Computed properties of BaAl2Po4 (I422)

The starting structure is a guess, made by putting other elements into another crystal's structure, with its cell estimated from like compounds, by learned potentials and a fit to DFT's volumes.

How was it computed?
We optimised the atoms and lattice with plane-wave r2SCAN in our DFT code, keeping the symmetry. For comparison we relaxed it with the hybrid HSE06 (our DFT code) and PBEsol (our DFT code).

Computing times, on virtual CPUs of a shared Intel Xeon server
Method | k-points | One run
r2SCAN (our DFT code) | 7×7×7 | 3 min on 2 CPUs
PBEsol (our DFT code) | 7×7×7 | 4.1 min on 1 CPU
MS0 (VASP) | 7×7×7 | not given
r2SCAN+rVV10 (our DFT code) | 7×7×7 | 2.7 min on 1 CPU
DD-r2SCANH (our DFT code) | 4×4×4 | 2.5 min on 4 CPUs
HSE06 (our DFT code) | 3×3×3 | 2.7 min on 2 CPUs
One run is the wall time to compute the 7-atom cell from scratch, at fixed geometry with those k-points, plus any analysis of its bands, orbitals and charges, which differs between methods. One run of DD-r2SCANH (our DFT code) leaves out the run for its permittivity. Semilocal runs correct the energies, forces and stresses of HSE06 (our DFT code) for a coarse k-mesh, and a single run's time leaves them out.

Spin-orbit coupling splits the 6p bands of Po by 2 eV or more, so the gaps, masses and densities of states of a method without it are rough. The HSE06 k-mesh is coarse, which can put its gap about 0.05 eV off.

What does the calculation predict?
Property | r2SCAN | HSE06 | PBEsol
Band gap (eV) | 1.38 | 1.59 | 0.75
Formation energy (eV/atom) | −0.809 | −0.827 | −0.603
Volume per atom (Å³) | 38.71 | 38.31 | 36.38
Harmonic-mean electron mass (m_e) | 0.284 | 0.268 | n/a
Harmonic-mean hole mass (m_e) | 0.26 | 0.24 | n/a

In r2SCAN the gap is indirect; the valence edge is mainly Po p; the conduction edge is mainly Al s and Po p.

What is known of its stability?
At 0 K, r2SCAN finds no imaginary vibration at the zone centre.

Where are the atoms?
The crystal is tetragonal (I422). Its primitive cell in POSCAR format:
BaAl2Po4
1.0
-4.4296 4.4296 3.4522
4.4296 -4.4296 3.4522
4.4296 4.4296 -3.4522
Al Ba Po
2 1 4
Direct
0.5 0 0.5
0 0.5 0.5
0 0 0
0.9197 0.4197 0.8393
0.4197 0.5803 0.5
0.5803 0.0803 0.1607
0.0803 0.9197 0.5

Ba has 8 Po at 3.72 Å; Al has 4 Po at 2.74 Å.